Relaxed point defects in Y2SeS2 (Immm)

Each is one defect in a periodic cell, named by the atoms that it adds and removes. Nearby atoms may have rearranged, and its site needn't be the most stable one. Unless it was free, the lattice is the bulk crystal's, which may come from another functional.

S in place of one Y atom (S21Se10Y19, charge -2, atomic moments summing to 0.7 μB), loosely relaxed in r2SCAN+rVV10:
50
Lattice="-4.0202 10.7404 0 -6.0303 -8.0553 -6.3184 -10.0505 -2.6851 6.3184" pbc="T T T"
S -9.433 -0.132 -4.752
Y -10.026 -2.785 -4.337
Y -6.039 -2.741 -4.229
S -10.069 -5.387 -3.887
S -6.045 -5.366 -3.862
S -6.023 -0.003 -3.898
S -10.24 1.33 -3.562
S -12.089 -8.017 -2.481
S -11.993 -2.601 -2.502
S -8.098 -2.666 -2.437
S -4.002 -2.664 -2.431
Y -8.136 0.069 -2.176
S -7.807 2.71 -2.189
Y -7.996 -5.394 -2.085
S -12.417 2.728 -2.138
Y -8.101 5.351 -2.111
Y -12.058 -5.344 -2.033
Y -16.131 0.046 -2.01
Y -4.027 0.028 -2.006
Y -12.142 0.119 -1.944
Se -14.067 -5.306 0.001
Se -10.061 -5.243 0.007
Se -10.066 -0.11 -0.008
Se -6.084 -0.058 -0.03
Se -14.094 -0.041 0.043
Se -18.022 0.102 -0.008
Se -2.089 0.078 -0.012
Se -10.051 5.405 0.011
Se -6.031 5.4 -0.026
Y -16.172 0.014 2.046
Y -12.062 -0.004 2.05
Y -8.033 -0.002 1.995
Y -3.966 -0.007 2.011
Y -12.064 5.417 2.038
Y -8.023 5.402 2.018
Y -12.054 -5.317 2.058
S -16.08 2.729 2.415
S -12.053 2.715 2.424
S -8.027 2.711 2.428
S -12.03 -2.656 2.49
S -8.085 -2.665 2.478
S -8.029 8.057 2.451
S -14.072 0.034 3.849
S -10.036 0.034 3.86
S -14.057 5.395 3.893
S -10.032 5.392 3.861
Y -14.082 2.705 4.246
Y -10.035 2.707 4.265
Y -10.059 -2.643 4.467
Se -12.037 2.583 6.278

Se in place of one Y atom (S20Se11Y19, charge -1), relaxed in r2SCAN+rVV10:
50
Lattice="-4.0202 10.7404 0 -6.0303 -8.0553 -6.3184 -10.0505 -2.6851 6.3184" pbc="T T T"
Se -8.032 -2.71 -6.301
Se -10.059 2.027 -5.447
Y -10.052 -2.727 -4.257
Y -6.038 -2.778 -4.209
S -10.093 -5.388 -3.855
S -10.056 -0.081 -3.854
S -6.027 -0.031 -3.893
S -6.027 -5.371 -3.844
S -12.087 -8.073 -2.418
S -12.082 -2.687 -2.424
S -8.065 -2.69 -2.407
S -3.968 -2.692 -2.395
S -12.181 2.66 -2.32
S -7.905 2.654 -2.305
Y -7.99 -5.439 -2.086
Y -16.065 -0.029 -2.06
Y -4.042 -0.04 -2.061
Y -8.092 5.278 -2.081
Y -12.068 -5.361 -2.008
Y -8.041 0.04 -2.035
Y -12.063 0.063 -2.034
Se -14.082 -5.394 0.019
Se -10.056 -5.343 0.007
Se -14.12 -0.085 0.016
Se -5.977 -0.068 0.02
Se -10.051 -0.043 0.004
Se -18.109 0.603 0.023
Se -1.982 0.603 0.031
Se -10.047 5.352 0.02
Se -6.029 5.416 0.012
Y -12.061 -5.408 2.035
Y -12.072 -0.026 2.02
Y -8.026 -0.02 2.018
Y -12.056 5.333 2.007
Y -8.028 5.345 2.035
Y -16.129 -0.021 2.141
Y -3.975 0 2.142
S -12.06 -2.715 2.444
S -8.037 -2.715 2.438
S -8.05 8.043 2.423
S -16.047 2.667 2.464
S -12.066 2.658 2.457
S -8.046 2.665 2.453
S -10.044 -0.018 3.826
S -14.04 -0.018 3.897
S -14.052 5.354 3.863
S -10.062 5.351 3.892
Y -10.046 -2.723 4.262
Y -14.069 2.669 4.318
Y -10.054 2.653 4.301

Se in place of one Y atom (S20Se11Y19, charge -3), loosely relaxed in r2SCAN+rVV10:
50
Lattice="-4.0202 10.7404 0 -6.0303 -8.0553 -6.3184 -10.0505 -2.6851 6.3184" pbc="T T T"
Se -8.069 -2.619 -6.284
Y -6.074 -2.751 -4.18
Y -10.094 -2.616 -4.193
S -10.092 -5.349 -3.879
S -6.081 -5.359 -3.836
S -6.029 -0.051 -3.81
S -10.12 -0.012 -3.829
S -12.078 -8.043 -2.497
S -12.145 -2.713 -2.391
S -8.085 -2.702 -2.365
S -4.018 -2.691 -2.396
S -7.951 2.68 -2.311
S -12.295 2.672 -2.223
Y -8.037 -5.451 -2.084
Y -12.082 0.065 -2.066
Y -8.123 0.051 -2.074
Y -8.13 5.291 -2.073
Y -12.084 -5.392 -2.043
Y -4.025 0.002 -1.957
Y -16.181 -0.002 -1.922
Se -14.107 -5.456 0.018
Se -10.104 -5.3 0.02
Se -18.045 -1.193 -0.024
Se -14.122 -0.129 0.034
Se -6.083 -0.07 0.032
Se -10.107 -0.034 0.033
Se -2.072 0.032 0.028
Se -18.022 1.181 -0.022
Se -10.093 5.365 0.033
Se -6.058 5.385 0.024
Y -16.258 -0.03 2.04
Y -12.136 -0.037 2.043
Y -8.071 -0.033 2.033
Y -12.111 5.369 2.04
Y -8.058 5.369 2.04
Y -12.098 -5.365 2.075
Y -3.948 -0.014 2.067
S -8.087 2.665 2.446
S -12.035 -2.696 2.534
S -8.118 -2.704 2.532
S -16.083 2.697 2.498
S -12.111 2.673 2.461
S -8.133 8.032 2.483
S -10.062 5.324 3.83
S -14.139 0.004 3.856
S -10.122 0.008 3.855
S -14.115 5.35 3.874
Y -14.115 2.67 4.321
Y -10.092 2.667 4.296
Y -10.055 -2.687 4.525

Se in place of one Y atom (S20Se11Y19, charge -2, atomic moments summing to 0.7 μB), relaxed in r2SCAN+rVV10:
50
Lattice="-4.0202 10.7404 0 -6.0303 -8.0553 -6.3184 -10.0505 -2.6851 6.3184" pbc="T T T"
Se -8.006 -2.817 -6.303
Y -6.014 -2.758 -4.219
Y -10.028 -2.627 -4.213
S -5.991 -5.377 -3.857
S -10.022 -0.003 -3.852
S -5.977 -0.035 -3.873
S -10.064 -5.342 -3.835
S -12.016 -8.059 -2.443
S -12.06 -2.691 -2.399
S -8.013 -2.681 -2.397
S -3.957 -2.707 -2.415
S -12.164 2.689 -2.317
S -7.783 2.676 -2.213
Y -7.97 -5.429 -2.079
Y -11.997 0.075 -2.056
Y -8.045 0.061 -2.08
Y -8.047 5.269 -2.076
Y -12.032 -5.372 -2.01
Y -4.021 -0.017 -2.028
Y -16.075 -0.003 -1.945
Se -14.039 -5.357 0.035
Se -10.018 -5.307 0.021
Se -14.016 -0.063 0.048
Se -5.96 -0.114 0.02
Se -18.022 -0.018 0.041
Se -10 -0.043 0.025
Se -2.003 1.142 0.02
Se -10.01 5.375 0.02
Se -5.998 5.537 0.019
Se -1.943 -1.179 0.077
Y -12.013 -0.032 2.037
Y -7.967 -0.034 2.031
Y -12.009 5.366 2.035
Y -12.004 -5.373 2.061
Y -16.136 -0.022 2.076
Y -3.9 -0.006 2.082
Y -8.002 5.371 2.062
S -16.027 2.683 2.447
S -8.001 2.668 2.446
S -8.037 -2.703 2.512
S -12.022 2.668 2.461
S -8.055 8.024 2.509
S -11.985 -2.701 2.563
S -14.013 -0.009 3.881
S -9.965 0 3.855
S -13.985 5.341 3.871
S -10.018 5.345 3.894
Y -14.044 2.674 4.302
Y -10.006 2.666 4.295
Y -9.973 -2.694 4.473

Y in place of one S atom (S19Se10Y21, charge +1), loosely relaxed in r2SCAN+rVV10:
50
Lattice="-4.0202 10.7404 0 -6.0303 -8.0553 -6.3184 -10.0505 -2.6851 6.3184" pbc="T T T"
Y -6.036 -2.681 -4.378
Y -10.011 2.667 -4.354
Y -10.058 -2.736 -4.321
S -10.068 -0.025 -3.989
S -6.024 0.019 -3.969
S -10.038 -5.395 -3.909
S -6.015 -5.382 -3.939
S -12.015 -8.064 -2.472
S -8.027 -2.736 -2.477
S -4.039 -2.614 -2.502
S -12.043 2.669 -2.541
S -12.009 -2.685 -2.425
Y -8.036 -0.112 -2.229
Y -8.031 5.529 -2.173
Y -8.007 -5.422 -2.107
Y -16.075 -0.006 -2.11
Y -12.067 0.003 -2.133
Y -4.006 0.067 -2.116
Y -12.02 -5.385 -2.043
Y -8.032 2.687 -0.225
Se -18.087 0.043 -0.071
Se -14.065 -0.006 -0.061
Se -2.004 -0.008 -0.06
Se -9.953 0.358 -0.084
Se -6.127 0.359 -0.1
Se -9.941 5.007 -0.056
Se -6.125 5.027 -0.061
Se -14.067 -5.419 -0.048
Se -10.007 -5.362 -0.043
Y -12.046 -5.341 1.961
Y -16.103 0.019 1.956
Y -12.059 0.021 1.967
Y -4.019 -0.005 1.975
Y -12.063 5.356 2.028
Y -8.051 -0.018 2.136
Y -8.048 5.362 2.171
S -12.055 -2.659 2.349
S -8.025 -2.702 2.325
S -8.038 8.056 2.322
S -16.094 2.697 2.364
S -12.062 2.689 2.398
S -8.043 2.674 2.45
S -14.081 0.026 3.779
S -14.091 5.365 3.837
S -10.112 -0.01 3.863
S -10.099 5.369 3.902
Y -10.038 -2.678 4.211
Y -14.083 2.688 4.207
Y -10.07 2.672 4.274
Se -12.103 2.668 6.272

Y in place of one S atom (S19Se10Y21, charge +3), relaxed in r2SCAN+rVV10:
50
Lattice="-4.0202 10.7404 0 -6.0303 -8.0553 -6.3184 -10.0505 -2.6851 6.3184" pbc="T T T"
Y -6 -2.679 -4.367
Y -10.019 -2.643 -4.377
Y -10.017 2.687 -4.28
S -10.035 -5.36 -3.939
S -6.012 -5.375 -3.9
S -10.024 0.025 -3.851
S -6.004 0.025 -3.856
S -12.04 -2.711 -2.521
S -8.014 -2.653 -2.521
S -4.012 -2.697 -2.511
S -12.037 -8.038 -2.432
S -11.896 2.692 -2.182
Y -12.021 -5.365 -2.081
Y -8.066 -5.279 -2.139
Y -12.076 -0.072 -2.088
Y -7.966 -0.032 -2.084
Y -7.988 5.421 -2.136
Y -16.071 -0.014 -2.004
Y -4.002 -0.026 -2.004
Se -14.057 -5.341 -0.107
Se -10.041 -5.297 -0.067
Se -6.027 5.341 -0.074
Se -14.03 -0.088 -0.011
Se -10.032 -0.129 -0.012
Se -18.068 -0.024 0.041
Se -6.015 0.034 0.021
Y -10.134 2.688 0.049
Se -10.042 5.498 -0.05
Se -1.99 -0.039 0.065
Y -12.057 -5.392 1.964
Y -16.002 -0.022 1.974
Y -4.009 0.022 2.034
Y -12.117 5.457 2.039
Y -7.988 5.458 2.008
Y -12.087 -0.129 2.09
Y -7.984 -0.065 2.085
S -11.955 2.67 2.146
S -8.173 2.694 2.138
S -16.074 2.638 2.382
S -8.029 8.101 2.44
S -12.037 -2.737 2.482
S -8.04 -2.68 2.471
S -14.068 5.337 3.83
S -10.033 5.375 3.796
S -14.055 -0.001 3.885
S -10.04 -0.003 3.869
Y -14.09 2.676 4.238
Y -10.042 2.694 4.231
Y -10.044 -2.696 4.341
Se -12.046 2.743 6.214

Y in place of one S atom (S19Se10Y21, charge +5), loosely relaxed in r2SCAN+rVV10:
50
Lattice="-4.0202 10.7404 0 -6.0303 -8.0553 -6.3184 -10.0505 -2.6851 6.3184" pbc="T T T"
Y -10.149 2.67 -4.493
Y -10.017 -2.681 -4.391
Y -5.994 -2.686 -4.443
S -10.008 -5.389 -3.943
S -5.89 -5.455 -3.838
S -9.876 0.059 -3.804
S -6.111 0.079 -3.846
S -7.969 -2.796 -2.561
S -4.035 -2.554 -2.563
S -11.998 -2.719 -2.516
S -12.022 -8.036 -2.424
S -11.744 2.649 -2.195
Y -11.986 -5.368 -2.074
Y -8.039 -5.389 -2.136
Y -12.01 -0.087 -2.122
Y -7.94 -0.331 -1.985
Y -16.05 -0.007 -2.05
Y -4.059 0.074 -2.045
Y -7.99 5.719 -2.019
Se -10.009 -5.364 -0.067
Se -14.044 -5.31 -0.123
Se -13.954 -0.013 -0.07
Se -10.009 -0.094 0.006
Se -18.066 -0.026 0.035
Se -2.052 -0.045 -0.012
Se -6.036 0.091 0.027
Se -6.047 5.296 -0.041
Se -10.043 5.45 -0.016
Y -10.309 2.678 0.266
Y -15.881 0.005 1.81
Y -12.039 -5.388 1.924
Y -4.052 0.011 2.018
Y -12.065 -0.144 2.107
Y -7.997 -0.034 2.131
S -8.219 2.702 2.134
Y -7.994 5.449 2.059
Y -12.135 5.493 2.079
S -12.039 2.684 2.236
S -7.989 8.101 2.425
S -12.058 -2.727 2.452
S -8.03 -2.656 2.451
S -16.178 2.618 2.454
S -14.082 0.036 3.832
S -14.105 5.347 3.838
S -10.045 5.384 3.825
S -10.051 0.001 3.896
Y -10.052 -2.69 4.283
Y -14.132 2.693 4.258
Y -10.048 2.705 4.258
Se -12.06 2.683 6.214

Y in place of one S atom (S19Se10Y21, charge +2, atomic moments summing to 0.7 μB), relaxed in r2SCAN+rVV10:
50
Lattice="-4.0202 10.7404 0 -6.0303 -8.0553 -6.3184 -10.0505 -2.6851 6.3184" pbc="T T T"
Y -6.031 -2.679 -4.371
Y -10.049 2.674 -4.37
Y -10.059 -2.728 -4.329
S -10.078 -0.02 -3.98
S -6.03 0.023 -3.964
S -10.046 -5.385 -3.899
S -6.023 -5.381 -3.945
S -12.024 -8.063 -2.483
S -8.025 -2.77 -2.492
S -4.037 -2.59 -2.501
S -12.046 2.662 -2.533
S -12.022 -2.681 -2.442
Y -8.046 -0.163 -2.239
Y -8.035 5.555 -2.204
Y -8.017 -5.436 -2.097
Y -16.082 -0.003 -2.065
Y -12.063 0.011 -2.106
Y -4.013 0.076 -2.123
Y -12.006 -5.384 -2.022
Y -8.051 2.685 -0.271
Se -14.064 -5.405 -0.054
Se -14.054 -0.004 -0.062
Se -2.024 -0.015 -0.068
Se -9.948 0.351 -0.084
Se -6.135 0.378 -0.093
Se -9.935 5.009 -0.062
Se -6.134 5.006 -0.066
Se -10.003 -5.349 -0.035
Se -18.093 0.023 -0.048
Y -12.042 -5.34 1.971
Y -16.078 0.018 1.954
Y -12.062 0.017 1.974
Y -4.012 0.014 1.964
Y -12.054 5.34 2.013
Y -8.034 -0.067 2.09
Y -8.036 5.415 2.119
S -12.052 -2.66 2.366
S -8.026 -2.714 2.365
S -16.086 2.694 2.361
S -12.064 2.682 2.413
S -8.045 8.071 2.36
S -8.035 2.68 2.459
S -14.077 0.031 3.792
S -10.069 -0.008 3.839
S -14.072 5.362 3.832
S -10.063 5.363 3.872
Y -10.055 -2.691 4.236
Y -14.086 2.69 4.212
Y -10.095 2.671 4.29
Se -12.103 2.681 6.275

Y in place of one S atom (S19Se10Y21, charge +4, atomic moments summing to 0.4 μB), relaxed in r2SCAN+rVV10:
50
Lattice="-4.0202 10.7404 0 -6.0303 -8.0553 -6.3184 -10.0505 -2.6851 6.3184" pbc="T T T"
Y -10.023 -2.66 -4.386
Y -6 -2.68 -4.399
Y -10.07 2.684 -4.368
S -10.023 -5.37 -3.939
S -5.972 -5.397 -3.883
S -6.042 0.044 -3.855
S -9.968 0.036 -3.839
S -12.025 -2.713 -2.521
S -7.999 -2.707 -2.532
S -4.022 -2.642 -2.526
S -12.029 -8.033 -2.425
S -11.837 2.675 -2.188
Y -12.008 -5.363 -2.077
Y -8.058 -5.324 -2.134
Y -7.958 -0.158 -2.052
Y -12.048 -0.078 -2.103
Y -7.991 5.548 -2.097
Y -16.06 -0.007 -2.024
Y -4.02 0.015 -2.016
Se -14.053 -5.325 -0.113
Se -10.03 -5.322 -0.065
Se -6.038 5.32 -0.064
Se -13.996 -0.062 -0.035
Se -10.02 -0.112 -0.004
Se -18.063 -0.023 0.043
Se -2.009 -0.04 0.043
Se -6.023 0.058 0.021
Se -10.041 5.479 -0.041
Y -10.214 2.687 0.154
Y -12.049 -5.392 1.947
Y -15.938 -0.016 1.896
Y -4.028 0.018 2.032
Y -7.993 5.453 2.028
Y -12.077 -0.144 2.099
Y -7.985 -0.058 2.107
S -8.193 2.692 2.136
Y -12.122 5.469 2.053
S -11.989 2.67 2.177
S -16.116 2.627 2.407
S -8.012 8.099 2.434
S -12.044 -2.738 2.474
S -8.037 -2.676 2.467
S -14.08 5.343 3.832
S -10.039 5.383 3.808
S -14.065 0.014 3.865
S -10.045 0.003 3.88
Y -14.108 2.684 4.246
Y -10.045 2.703 4.244
Y -10.047 -2.691 4.321
Se -12.054 2.714 6.213

Y in place of one Se atom (S20Se9Y21, charge +1, atomic moments summing to 1.2 μB), relaxed in r2SCAN+rVV10:
50
Lattice="-4.0202 10.7404 0 -6.0303 -8.0553 -6.3184 -10.0505 -2.6851 6.3184" pbc="T T T"
Y -10.044 -2.662 -4.339
Y -6.025 -2.671 -4.314
Y -10.052 2.696 -4.241
S -10.027 -5.367 -3.882
S -6.03 -5.353 -3.863
S -10.047 0.011 -3.832
S -6.024 0.024 -3.843
S -12.083 -2.693 -2.534
S -8.035 -2.661 -2.466
S -4.032 -2.651 -2.457
S -12.059 -8.031 -2.411
S -11.961 2.687 -2.225
S -8.13 2.7 -2.227
Y -12.066 -5.336 -2.087
Y -8.053 -5.313 -2.041
Y -16.088 -0.002 -1.992
Y -12.092 -0.038 -2.035
Y -8.007 -0.015 -2.022
Y -4.019 0.015 -1.986
Y -8.028 5.441 -2.043
Se -14.078 -5.301 -0.061
Se -5.99 5.458 -0.054
Se -10.088 -5.252 -0.049
Se -14.087 -0.056 0.046
Se -10.057 -0.079 0.02
Y -10.051 2.897 -0.013
Se -18.098 -0.004 0.069
Se -6.014 -0.032 0.056
Se -1.998 0 0.063
Y -8.033 5.438 1.95
Y -12.062 -5.348 2
Y -12.08 5.434 1.979
Y -16.094 0.012 2.105
Y -12.082 -0.029 2.087
Y -8.027 -0.009 2.082
Y -4.005 0.025 2.094
S -11.973 2.696 2.219
S -8.136 2.708 2.221
S -16.1 2.691 2.425
S -12.063 -2.682 2.499
S -8.035 -2.657 2.469
S -8.064 8.102 2.466
S -14.048 5.37 3.817
S -10.046 5.395 3.789
S -14.074 0.024 3.921
S -10.05 0.016 3.901
Y -14.061 2.719 4.219
Y -10.048 2.724 4.241
Y -10.044 -2.684 4.317
Se -12.047 2.736 6.252

Y in place of one Se atom (S20Se9Y21, charge +3), relaxed in r2SCAN+rVV10:
50
Lattice="-4.0202 10.7404 0 -6.0303 -8.0553 -6.3184 -10.0505 -2.6851 6.3184" pbc="T T T"
Se -8.051 -2.7 -6.158
Y -10.038 2.648 -4.302
Y -10.088 -2.747 -4.177
Y -6.028 -2.74 -4.167
S -10.055 -0.071 -3.854
S -6.038 -5.421 -3.765
S -6.031 -0.046 -3.812
S -10.029 -5.395 -3.721
S -12.051 -8.131 -2.413
S -12.112 -2.734 -2.353
S -12.038 2.589 -2.414
S -8.036 2.627 -2.443
S -7.918 -2.748 -2.083
S -4.134 -2.737 -2.085
Y -16.075 -0.062 -2.034
Y -12.047 -0.067 -2.006
Y -8.087 0.016 -2.042
Y -3.97 0.048 -2.043
Y -8.03 -5.521 -1.917
Y -12.071 -5.442 -1.892
Y -8.024 5.233 -1.947
Se -18.071 -0.119 -0.034
Se -14.072 -0.106 -0.03
Se -10.055 0.018 0.024
Se -2.002 0.011 0.015
Se -10.03 -5.493 0.111
Y -6.028 -2.741 0.069
Se -6.032 0.088 0.054
Se -6.041 5.187 0.106
S -10.042 5.318 0.075
Se -14.065 -5.402 0.166
Y -16.068 -0.041 2.023
Y -12.061 -0.037 2.048
Y -12.015 -5.435 2.146
Y -8.096 0.032 2.136
Y -3.969 0.031 2.114
Y -12.052 5.217 2.122
Y -8.035 5.239 2.117
S -7.915 -2.746 2.245
S -8.167 7.992 2.22
S -12.054 -2.747 2.467
S -12.027 2.624 2.589
S -16.097 2.658 2.561
S -8.078 2.65 2.613
S -10.061 -0.056 3.937
S -14.074 -0.02 3.877
S -14.007 5.331 3.967
Y -10.048 -2.728 4.295
Y -14.068 2.636 4.398
Y -10.063 2.603 4.439

Y in place of one Se atom (S20Se9Y21, charge +5), relaxed in r2SCAN+rVV10:
50
Lattice="-4.0202 10.7404 0 -6.0303 -8.0553 -6.3184 -10.0505 -2.6851 6.3184" pbc="T T T"
Y -10.041 2.313 -4.664
Y -6.039 -2.457 -4.411
Y -10.002 -2.838 -4.248
S -10.012 -0.184 -3.991
S -6.081 0.075 -3.988
S -10.004 -5.435 -3.801
S -11.886 2.656 -2.697
S -8.199 2.741 -2.743
S -12.03 -8.112 -2.606
S -12.06 -2.738 -2.455
S -7.833 -2.832 -2.311
S -4.229 -2.811 -2.321
Y -16.062 -0.035 -2.198
Y -3.987 0.093 -2.214
Y -12.045 -0.051 -2.139
Y -8.088 0.103 -2.136
Y -12.105 -5.466 -2.018
Y -7.817 5.219 -1.871
Y -8.225 -5.576 -1.849
Se -18.094 0.082 -0.242
Se -14.07 0.082 -0.199
Se -2.017 0.073 -0.198
Y -6.029 -2.75 -0.091
Se -10.049 0.016 -0.144
Se -6.019 0.092 -0.122
S -10.033 5.286 -0.103
Se -14.098 -5.597 0.028
Se -1.991 5.132 0.025
Se -10.102 -5.563 0.056
Se -5.954 5.144 0.051
Y -16.092 0.077 1.821
Y -12.081 -0.031 1.875
Y -3.945 0.031 1.94
S -7.908 -2.746 2.033
Y -8.085 0.027 1.965
S -8.132 8.006 2.043
Y -12.097 -5.429 2.061
Y -12.062 5.224 2.066
Y -8.005 5.242 2.068
S -12.108 -2.75 2.272
S -12.051 2.617 2.412
S -8.037 2.635 2.421
S -16.113 2.685 2.49
S -10.066 -0.069 3.726
S -14.112 -0.001 3.696
S -14.053 5.342 3.849
S -10.036 5.312 3.833
Y -10.07 -2.707 4.065
Y -14.02 2.633 4.273
Y -10.059 2.599 4.257

Y in place of one Se atom (S20Se9Y21, charge -1), loosely relaxed in r2SCAN+rVV10:
50
Lattice="-4.0202 10.7404 0 -6.0303 -8.0553 -6.3184 -10.0505 -2.6851 6.3184" pbc="T T T"
Y -10.036 -2.651 -4.324
Y -6.036 -2.66 -4.298
Y -10.058 2.703 -4.222
S -10.01 -5.372 -3.872
S -6.019 -5.342 -3.874
S -6.01 0.015 -3.853
S -10.047 0.02 -3.85
S -12.099 -2.701 -2.55
S -12.066 -8.029 -2.407
S -8.032 -2.667 -2.443
S -4.041 -2.66 -2.44
S -11.942 2.701 -2.195
S -8.138 2.712 -2.198
Y -12.086 -5.334 -2.108
Y -8.008 5.427 -2.053
Y -8.04 -5.315 -2.04
Y -16.093 0.013 -2.001
Y -12.075 -0.015 -2.029
Y -8.019 0.015 -2.021
Y -4.006 0.025 -2.003
Se -14.082 -5.291 -0.058
Se -5.974 5.471 -0.051
Se -10.097 -5.285 -0.05
Se -10.054 -0.151 0.032
Se -14.108 -0.047 0.043
Y -10.057 2.834 -0.023
Se -18.11 0.007 0.072
Se -5.998 -0.021 0.051
Se -1.993 0.002 0.066
Y -8.049 5.432 1.943
Y -12.075 -5.348 2.01
Y -12.071 5.415 1.984
Y -12.102 -0.009 2.083
Y -8.039 0.008 2.081
Y -3.994 0.004 2.121
Y -16.132 0.006 2.152
S -11.961 2.697 2.196
S -8.155 2.714 2.183
S -8.038 -2.672 2.446
S -16.077 2.695 2.398
S -12.054 -2.687 2.475
S -8.063 8.09 2.474
S -14.037 5.386 3.822
S -10.056 5.405 3.81
S -10.063 0.037 3.905
S -14.103 0.018 3.961
Y -14.021 2.707 4.177
Y -10.031 2.733 4.218
Y -10.042 -2.661 4.299
Se -12.039 2.72 6.248

Y in place of one Se atom (S20Se9Y21, charge +2, atomic moments summing to 0.5 μB), loosely relaxed in r2SCAN+rVV10:
50
Lattice="-4.0202 10.7404 0 -6.0303 -8.0553 -6.3184 -10.0505 -2.6851 6.3184" pbc="T T T"
Se -8.054 -2.717 -6.156
Y -10.029 2.647 -4.301
Y -10.069 -2.755 -4.159
Y -6.018 -2.744 -4.154
S -6.029 -5.424 -3.753
S -10.046 -0.074 -3.848
S -6.033 -0.052 -3.811
S -10.033 -5.405 -3.723
S -12.063 -8.131 -2.419
S -12.122 -2.729 -2.351
S -12.042 2.599 -2.421
S -8.034 2.634 -2.433
S -7.926 -2.744 -2.089
S -4.123 -2.737 -2.085
Y -16.083 -0.078 -2.063
Y -12.065 -0.061 -2.02
Y -8.081 0.017 -2.021
Y -3.968 0.038 -2.039
Y -8.037 -5.512 -1.904
Y -12.075 -5.437 -1.889
Y -8.025 5.252 -1.915
Se -18.064 -0.096 -0.027
Se -14.08 -0.102 -0.031
Se -10.071 0.038 0.019
Se -1.989 0.004 0.013
Se -6.017 0.109 0.047
Se -10.045 -5.499 0.117
Y -6.009 -2.741 0.073
Se -6.022 5.184 0.113
S -10.072 5.302 0.07
Se -14.071 -5.416 0.158
Y -16.074 -0.044 2.025
Y -12.069 -0.037 2.048
Y -8.089 0.018 2.106
Y -3.975 0.024 2.104
Y -12.046 5.227 2.115
Y -8.041 5.244 2.097
Y -12.028 -5.443 2.155
S -7.929 -2.742 2.236
S -8.138 7.988 2.229
S -12.051 -2.75 2.461
S -16.102 2.644 2.566
S -12.029 2.624 2.588
S -8.085 2.646 2.604
S -14.074 -0.019 3.883
S -10.054 -0.049 3.926
S -14.014 5.335 3.977
Y -10.026 -2.731 4.281
Y -14.065 2.642 4.4
Y -10.061 2.61 4.446

Y in place of one Se atom (S20Se9Y21, charge +4, atomic moments summing to 0.4 μB), relaxed in r2SCAN+rVV10:
50
Lattice="-4.0202 10.7404 0 -6.0303 -8.0553 -6.3184 -10.0505 -2.6851 6.3184" pbc="T T T"
Y -10.043 2.489 -4.543
Y -10.046 -2.782 -4.3
Y -6.03 -2.644 -4.339
S -10.041 -0.106 -4.023
S -6.053 -0.029 -3.999
S -9.997 -5.401 -3.843
S -8.117 2.672 -2.673
S -12.037 -8.103 -2.599
S -11.965 2.632 -2.636
S -12.07 -2.727 -2.483
S -7.88 -2.775 -2.272
S -4.178 -2.77 -2.265
Y -16.071 -0.032 -2.18
Y -8.085 0.044 -2.18
Y -3.98 0.057 -2.216
Y -12.045 -0.051 -2.147
Y -12.073 -5.45 -2.029
Y -8.106 -5.535 -1.969
Y -7.945 5.225 -1.991
Se -14.069 0.046 -0.186
Se -18.096 0.06 -0.205
Se -2.006 0.075 -0.166
Y -6.022 -2.74 -0.079
Se -10.05 0.029 -0.145
Se -6.026 0.097 -0.123
S -10.039 5.304 -0.056
Se -14.081 -5.577 0.026
Se -10.048 -5.523 0.001
Se -6.015 5.176 -0.003
Se -2.001 5.154 0.022
Y -16.084 0.001 1.847
Y -12.07 -0.041 1.882
Y -3.959 0.047 1.942
Y -12.051 -5.445 2.021
Y -8.092 0.032 1.963
Y -12.056 5.218 2.028
Y -8.023 5.243 2.028
S -7.911 -2.74 2.054
S -8.149 8.016 2.054
S -12.08 -2.761 2.284
S -12.051 2.608 2.426
S -8.04 2.637 2.434
S -16.125 2.657 2.45
S -10.06 -0.071 3.739
S -14.099 -0.024 3.702
S -14.043 5.33 3.833
S -10.039 5.318 3.827
Y -10.067 -2.72 4.108
Y -14.058 2.623 4.262
Y -10.059 2.613 4.278
